Relaxed structures from a DFT study of B on C's site at the 90° Shockley partial in C (Fd-3m)

They can include metastable forms and reference structures, such as a clean host or a free molecule. Learned potentials proposed many of the starting structures, and made any amorphous part.

The defect in the dipole's cell (BC575, charge -1), relaxed in r2SCAN:
576
Lattice="12.3639 -12.4029 0.0097 13.8274 12.4029 -0.0127 0 0 10.0687" pbc="T T T"
C 12.922 -10.569 0.015
C 14.334 -10.037 0.017
C 9.906 -8.526 0.014
C 14.275 -8.493 0.012
C 11.358 -7.994 0.012
C 15.7 -7.961 0.009
C 6.915 -6.458 0.006
C 11.338 -6.44 0.01
C 15.688 -6.435 0.008
C 8.393 -5.925 0.003
C 12.797 -5.925 0.009
C 12.819 -4.379 0.008
C 17.147 -4.409 0.007
C 14.286 -3.872 0.006
C 18.594 -3.925 0.018
C 5.4 -3.847 0.004
C 9.897 -3.842 0.006
C 18.632 -2.396 0.027
C 22.825 -2.421 -0.001
C 9.961 -2.288 0.008
C 14.356 -2.329 0.004
C 2.358 -1.814 0.015
C 11.479 -1.789 0.007
C 2.193 -0.247 0.033
C 11.631 -0.244 0.017
C 0.704 0.264 0.015
C 4.979 0.317 0.046
C 13.118 0.26 0.003
C 13.256 1.806 0.005
C 4.833 1.893 0.007
C 8.999 1.929 0.018
C 19.248 2.221 0.038
C 14.745 2.312 0.001
C 23.809 2.322 -0.005
C 10.432 2.377 0.006
C 19.267 3.813 0.017
C 10.487 3.902 0.005
C 14.818 3.858 0.002
C 11.934 4.395 0.003
C 16.303 4.363 0.003
C 20.756 4.363 0.009
C 7.638 5.947 -0.002
C 11.956 5.926 0.003
C 16.319 5.921 0.002
C 9.08 6.437 0.011
C 13.401 6.44 0
C 17.789 6.442 0.004
C 9.076 7.946 0.024
C 13.383 7.981 -0.002
C 17.767 8.009 -0.002
C 10.502 8.463 -0.003
C 14.821 8.505 -0.002
C 14.755 10.052 -0.002
C 11.855 10.541 -0.012
C 20.075 -1.933 0.115
C 8.777 0.447 0.174
C 20.403 -0.452 0.412
C 7.273 0.458 0.843
C 21.899 -0.444 1.088
C 6.947 1.944 1.139
C 7.662 -3.813 1.234
C 7.674 -2.233 1.204
C 9.264 -1.74 1.25
C 18.094 -0.326 1.233
C 15.297 0.241 1.24
C 24.735 0.243 1.247
C 8.327 2.475 1.248
C 5.481 4.459 1.231
C 10.745 -10.589 1.269
C 12.171 -10.054 1.273
C 12.104 -8.506 1.27
C 16.424 -8.469 1.261
C 9.139 -8.019 1.27
C 13.541 -7.982 1.27
C 9.132 -6.447 1.266
C 13.524 -6.44 1.268
C 17.842 -6.439 1.255
C 19.285 -5.955 1.265
C 6.178 -5.937 1.27
C 10.602 -5.923 1.268
C 14.97 -5.925 1.266
C 19.291 -4.456 1.276
C 10.62 -4.364 1.267
C 14.992 -4.391 1.265
C 6.168 -4.347 1.26
C 20.722 -3.967 1.313
C 12.104 -3.859 1.267
C 16.443 -3.894 1.264
C 20.719 -2.471 1.35
C 16.504 -2.358 1.261
C 3.128 -2.321 1.275
C 12.173 -2.313 1.268
C 17.952 -1.882 1.268
C 22.116 -1.941 1.259
C 4.588 -1.761 1.283
C 13.663 -1.807 1.263
C 13.8 -0.263 1.256
C 4.435 -0.199 1.343
C 9.517 -0.19 1.312
C 2.89 0.293 1.304
C 10.975 0.283 1.283
C 19.877 1.677 1.337
C 11.103 1.832 1.269
C 15.45 1.784 1.254
C 2.712 1.855 1.269
B 21.52 2.208 1.269
C 12.568 2.329 1.265
C 16.977 2.275 1.256
C 4.1 2.404 1.26
C 17.032 3.834 1.26
C 12.638 3.871 1.262
C 21.487 3.851 1.261
C 8.347 3.96 1.258
C 18.529 4.337 1.274
C 9.786 4.426 1.263
C 14.104 4.379 1.261
C 9.8 5.936 1.267
C 14.126 5.924 1.26
C 18.533 5.923 1.264
C 11.237 6.44 1.262
C 15.586 6.44 1.259
C 11.224 7.966 1.261
C 15.565 7.994 1.258
C 12.649 8.492 1.257
C 17.02 8.527 1.258
C 12.589 10.032 1.251
C 14.001 10.566 1.254
C 13.85 12.137 1.254
C 19.535 0.154 1.464
C 7.371 -0.158 2.317
C 6.205 2.47 2.435
C 12.925 -10.568 2.532
C 14.335 -10.035 2.534
C 9.902 -8.53 2.526
C 14.275 -8.494 2.528
C 11.356 -7.997 2.527
C 15.699 -7.968 2.525
C 6.914 -6.46 2.533
C 11.338 -6.442 2.526
C 15.686 -6.442 2.524
C 8.391 -5.923 2.521
C 12.797 -5.926 2.526
C 17.123 -5.938 2.518
C 12.819 -4.381 2.525
C 17.138 -4.428 2.523
C 8.395 -4.339 2.512
C 18.576 -3.962 2.527
C 14.285 -3.873 2.523
C 5.432 -3.818 2.524
C 9.891 -3.835 2.526
C 18.595 -2.477 2.537
C 22.825 -2.405 2.526
C 9.944 -2.277 2.531
C 14.355 -2.331 2.521
C 5.389 -2.22 2.515
C 2.35 -1.817 2.529
C 11.473 -1.785 2.532
C 15.819 -1.834 2.517
C 7.021 -1.698 2.451
C 15.946 -0.284 2.503
C 24.035 -0.297 2.484
C 2.187 -0.246 2.538
C 11.624 -0.243 2.546
C 17.403 0.187 2.475
C 22.501 0.199 2.452
C 0.709 0.264 2.521
C 13.122 0.261 2.53
C 17.654 1.74 2.542
C 22.362 1.749 2.534
C 13.259 1.806 2.523
C 4.808 1.942 2.526
C 8.967 1.879 2.517
C 14.749 2.311 2.518
C 23.799 2.314 2.52
C 10.417 2.354 2.524
C 19.262 3.811 2.549
C 10.479 3.891 2.521
C 14.82 3.858 2.518
C 6.202 3.967 2.472
C 11.931 4.389 2.52
C 16.305 4.363 2.518
C 20.756 4.359 2.522
C 7.632 4.455 2.509
C 11.953 5.923 2.52
C 16.322 5.924 2.517
C 7.639 5.954 2.52
C 9.082 6.437 2.531
C 13.4 6.438 2.518
C 17.796 6.449 2.52
C 9.079 7.942 2.545
C 13.381 7.979 2.516
C 17.777 8.026 2.515
C 10.5 8.468 2.524
C 14.818 8.503 2.515
C 14.752 10.05 2.513
C 11.85 10.545 2.508
C 19.976 -1.945 2.646
C 8.823 0.318 2.553
C 19.235 2.224 2.578
C 5.029 0.445 2.698
C 19.648 -0.46 2.94
C 6.52 0.454 3.376
C 18.146 -0.449 3.612
C 21.947 -0.322 3.739
C 6.849 1.933 3.67
C 10.748 -10.588 3.784
C 12.174 -10.054 3.791
C 12.104 -8.507 3.787
C 16.423 -8.464 3.788
C 9.156 -8.012 3.786
C 13.541 -7.983 3.787
C 9.135 -6.444 3.781
C 13.523 -6.442 3.785
C 17.844 -6.438 3.774
C 6.177 -5.936 3.787
C 10.604 -5.923 3.784
C 14.968 -5.928 3.783
C 19.285 -5.949 3.788
C 10.621 -4.365 3.783
C 14.989 -4.397 3.783
C 19.292 -4.446 3.796
C 6.168 -4.349 3.781
C 20.726 -3.958 3.819
C 12.105 -3.86 3.783
C 16.436 -3.904 3.781
C 7.657 -3.814 3.77
C 16.491 -2.379 3.779
C 3.119 -2.33 3.781
C 12.177 -2.315 3.784
C 7.666 -2.229 3.752
C 17.924 -1.931 3.768
C 22.091 -1.895 3.78
C 4.556 -1.762 3.779
C 13.666 -1.807 3.78
C 9.225 -1.74 3.809
C 13.804 -0.262 3.783
C 4.286 -0.192 3.841
C 15.29 0.242 3.769
C 24.734 0.245 3.753
C 2.84 0.287 3.806
C 10.926 0.289 3.818
C 11.094 1.832 3.788
C 15.441 1.788 3.781
C 2.707 1.859 3.786
C 12.566 2.327 3.781
C 16.957 2.285 3.779
C 21.593 2.284 3.797
C 4.1 2.419 3.786
C 8.292 2.394 3.759
C 17.025 3.841 3.78
C 21.524 3.846 3.779
C 8.33 3.923 3.767
C 12.637 3.87 3.779
C 18.524 4.346 3.79
C 9.776 4.408 3.779
C 14.104 4.377 3.777
C 5.484 4.455 3.752
C 9.794 5.927 3.784
C 14.126 5.923 3.776
C 18.53 5.926 3.782
C 11.236 6.433 3.778
C 15.585 6.438 3.776
C 11.224 7.959 3.776
C 15.564 7.991 3.773
C 12.649 8.491 3.773
C 17.015 8.523 3.773
C 12.591 10.034 3.768
C 14.004 10.567 3.77
C 13.857 12.137 3.761
C 20.716 -2.452 3.852
C 9.371 -0.194 3.858
C 20.128 1.722 3.855
C 20.496 0.177 3.986
C 6.428 -0.177 4.831
C 9.908 -8.524 5.046
C 14.276 -8.492 5.047
C 11.36 -7.993 5.046
C 15.7 -7.96 5.043
C 6.918 -6.463 5.046
C 11.338 -6.44 5.044
C 15.688 -6.435 5.042
C 8.393 -5.928 5.038
C 12.798 -5.925 5.044
C 17.129 -5.928 5.036
C 12.819 -4.38 5.043
C 17.147 -4.409 5.041
C 8.4 -4.349 5.028
C 14.286 -3.872 5.041
C 5.4 -3.847 5.038
C 9.897 -3.843 5.04
C 22.824 -2.422 5.033
C 5.341 -2.291 5.029
C 9.96 -2.288 5.042
C 14.356 -2.329 5.039
C 2.359 -1.814 5.05
C 11.479 -1.79 5.041
C 15.828 -1.834 5.032
C 6.796 -1.724 4.963
C 15.996 -0.291 5.002
C 24.085 -0.287 5.014
C 17.551 0.192 4.962
C 22.637 0.19 4.98
C 0.706 0.264 5.05
C 13.117 0.26 5.038
C 17.697 1.739 5.011
C 13.255 1.806 5.04
C 22.364 1.763 5.047
C 4.833 1.893 5.041
C 14.744 2.312 5.036
C 23.807 2.328 5.04
C 10.432 2.377 5.041
C 6.207 2.451 4.967
C 19.267 3.813 5.049
C 10.487 3.902 5.039
C 14.817 3.858 5.037
C 6.198 3.956 5.001
C 20.757 4.349 5.038
C 7.631 4.444 5.023
C 11.934 4.395 5.037
C 16.303 4.363 5.037
C 7.638 5.947 5.032
C 11.956 5.926 5.037
C 16.319 5.921 5.036
C 9.08 6.437 5.045
C 13.401 6.44 5.035
C 17.789 6.442 5.038
C 13.383 7.981 5.033
C 17.767 8.009 5.033
C 10.502 8.462 5.032
C 14.821 8.505 5.033
C 14.755 10.052 5.032
C 11.854 10.543 5.024
C 12.925 -10.568 5.051
C 14.336 -10.037 5.052
C 18.594 -3.925 5.053
C 18.632 -2.396 5.061
C 20.074 -1.934 5.149
C 2.194 -0.247 5.067
C 11.631 -0.244 5.051
C 4.98 0.317 5.081
C 8.998 1.929 5.052
C 19.259 2.226 5.067
C 9.076 7.946 5.058
C 8.777 0.447 5.208
C 20.403 -0.455 5.442
C 7.273 0.458 5.877
C 21.896 -0.447 6.123
C 7.674 -2.233 6.238
C 6.947 1.945 6.173
C 10.748 -10.587 6.304
C 12.175 -10.052 6.307
C 12.106 -8.505 6.305
C 16.425 -8.469 6.296
C 9.146 -8.028 6.305
C 13.543 -7.982 6.304
C 9.127 -6.451 6.3
C 13.524 -6.44 6.302
C 17.842 -6.439 6.289
C 19.285 -5.955 6.3
C 6.179 -5.939 6.304
C 10.602 -5.927 6.303
C 14.97 -5.925 6.3
C 19.291 -4.456 6.311
C 10.618 -4.366 6.301
C 14.993 -4.39 6.299
C 6.169 -4.347 6.294
C 20.722 -3.968 6.348
C 12.103 -3.86 6.302
C 16.445 -3.893 6.298
C 7.662 -3.814 6.269
C 16.506 -2.355 6.296
C 3.128 -2.321 6.309
C 12.172 -2.314 6.302
C 17.956 -1.88 6.303
C 22.116 -1.944 6.294
C 4.588 -1.76 6.317
C 13.663 -1.808 6.297
C 9.264 -1.74 6.284
C 13.8 -0.263 6.29
C 18.1 -0.319 6.266
C 9.517 -0.19 6.346
C 15.298 0.241 6.274
C 24.737 0.245 6.282
C 2.891 0.293 6.338
C 10.975 0.282 6.317
C 11.103 1.832 6.303
C 15.449 1.784 6.288
C 2.713 1.856 6.303
C 21.538 2.217 6.304
C 12.567 2.329 6.3
C 16.979 2.275 6.29
C 4.101 2.404 6.294
C 8.327 2.475 6.283
C 17.032 3.834 6.294
C 21.492 3.817 6.296
C 12.637 3.871 6.297
C 8.347 3.96 6.292
C 18.53 4.337 6.308
C 9.786 4.426 6.297
C 14.104 4.379 6.295
C 5.481 4.459 6.265
C 9.8 5.936 6.302
C 14.126 5.924 6.294
C 18.533 5.923 6.298
C 11.237 6.44 6.296
C 15.586 6.44 6.294
C 11.224 7.965 6.295
C 15.565 7.994 6.292
C 12.648 8.492 6.291
C 17.02 8.527 6.293
C 12.589 10.033 6.285
C 14.001 10.567 6.288
C 13.852 12.138 6.288
C 20.718 -2.472 6.385
C 4.435 -0.199 6.377
C 19.903 1.697 6.369
C 19.553 0.157 6.503
C 7.371 -0.158 7.351
C 8.395 -4.34 7.546
C 5.389 -2.219 7.549
C 7.021 -1.698 7.485
C 15.947 -0.284 7.537
C 24.035 -0.294 7.515
C 17.406 0.188 7.508
C 22.488 0.197 7.476
C 22.333 1.761 7.532
C 23.798 2.319 7.544
C 6.206 2.47 7.47
C 6.202 3.967 7.507
C 7.632 4.455 7.543
C 13.381 7.979 7.55
C 17.778 8.026 7.549
C 14.818 8.503 7.549
C 14.752 10.05 7.547
C 11.849 10.546 7.541
C 12.927 -10.568 7.565
C 14.337 -10.035 7.568
C 9.904 -8.529 7.562
C 14.276 -8.494 7.563
C 11.359 -7.996 7.562
C 15.7 -7.968 7.559
C 6.917 -6.465 7.562
C 11.337 -6.443 7.561
C 15.687 -6.442 7.558
C 8.391 -5.925 7.556
C 12.798 -5.926 7.56
C 17.123 -5.938 7.552
C 12.819 -4.381 7.559
C 17.138 -4.427 7.557
C 18.577 -3.962 7.562
C 14.285 -3.873 7.557
C 5.432 -3.817 7.557
C 9.891 -3.836 7.56
C 18.596 -2.477 7.571
C 22.824 -2.406 7.56
C 9.944 -2.278 7.565
C 14.355 -2.331 7.555
C 2.35 -1.817 7.563
C 11.472 -1.786 7.566
C 15.82 -1.833 7.551
C 2.188 -0.246 7.572
C 11.624 -0.243 7.58
C 0.71 0.264 7.555
C 8.823 0.318 7.588
C 13.121 0.261 7.564
C 17.658 1.738 7.57
C 13.258 1.806 7.557
C 4.808 1.942 7.56
C 8.967 1.879 7.551
C 19.252 2.23 7.618
C 14.749 2.311 7.552
C 10.417 2.354 7.559
C 19.263 3.812 7.587
C 10.478 3.891 7.556
C 14.819 3.858 7.552
C 20.756 4.345 7.562
C 11.931 4.389 7.555
C 16.305 4.363 7.553
C 11.953 5.923 7.554
C 16.322 5.924 7.551
C 7.639 5.954 7.555
C 9.082 6.437 7.565
C 13.399 6.438 7.552
C 17.796 6.449 7.554
C 9.079 7.942 7.579
C 10.5 8.467 7.558
C 19.977 -1.946 7.681
C 5.029 0.446 7.732
C 19.651 -0.459 7.979
C 6.52 0.454 8.411
C 18.146 -0.449 8.647
C 6.849 1.933 8.705
C 10.748 -10.588 8.816
C 12.174 -10.055 8.819
C 12.104 -8.507 8.821
C 16.423 -8.464 8.823
C 9.156 -8.012 8.823
C 13.541 -7.983 8.821
C 9.135 -6.444 8.816
C 13.523 -6.442 8.819
C 17.844 -6.438 8.809
C 6.177 -5.935 8.819
C 10.604 -5.923 8.818
C 14.968 -5.928 8.817
C 19.285 -5.949 8.822
C 10.621 -4.365 8.817
C 14.989 -4.397 8.817
C 19.292 -4.446 8.831
C 6.168 -4.349 8.812
C 12.105 -3.86 8.817
C 16.436 -3.903 8.815
C 7.657 -3.814 8.804
C 16.491 -2.379 8.814
C 3.119 -2.33 8.815
C 12.177 -2.315 8.818
C 7.666 -2.229 8.786
C 17.925 -1.931 8.802
C 22.091 -1.896 8.811
C 4.556 -1.762 8.813
C 13.666 -1.807 8.815
C 9.225 -1.74 8.843
C 13.804 -0.262 8.816
C 21.946 -0.324 8.772
C 15.29 0.242 8.803
C 24.734 0.245 8.787
C 2.84 0.287 8.841
C 11.094 1.832 8.822
C 15.442 1.788 8.812
C 2.707 1.859 8.821
C 12.566 2.327 8.815
C 16.958 2.285 8.811
C 21.594 2.284 8.82
C 4.1 2.419 8.821
C 8.292 2.394 8.793
C 17.026 3.84 8.814
C 21.524 3.846 8.819
C 8.329 3.923 8.802
C 12.637 3.87 8.813
C 18.524 4.346 8.828
C 9.776 4.408 8.813
C 14.104 4.377 8.811
C 5.484 4.455 8.786
C 9.794 5.927 8.818
C 14.126 5.923 8.81
C 18.53 5.926 8.816
C 11.236 6.433 8.812
C 15.585 6.438 8.81
C 11.224 7.958 8.811
C 15.564 7.991 8.807
C 12.649 8.49 8.807
C 17.015 8.523 8.807
C 12.591 10.034 8.802
C 14.004 10.567 8.804
C 13.857 12.137 8.794
C 20.726 -3.958 8.853
C 20.716 -2.453 8.887
C 4.286 -0.192 8.875
C 9.371 -0.194 8.892
C 10.926 0.289 8.852
C 20.129 1.722 8.894
C 20.497 0.177 9.026
C 6.428 -0.177 9.865
C 6.796 -1.724 9.997
C 15.995 -0.291 10.036
C 24.086 -0.293 10.045
C 17.548 0.192 9.997
C 22.644 0.187 10.003
C 17.693 1.74 10.041
C 22.39 1.745 10.049
C 6.207 2.451 10.002
C 6.198 3.956 10.035
C 17.129 -5.928 10.07
C 8.4 -4.348 10.062
C 5.341 -2.292 10.062
C 15.828 -1.834 10.066
C 7.631 4.444 10.058
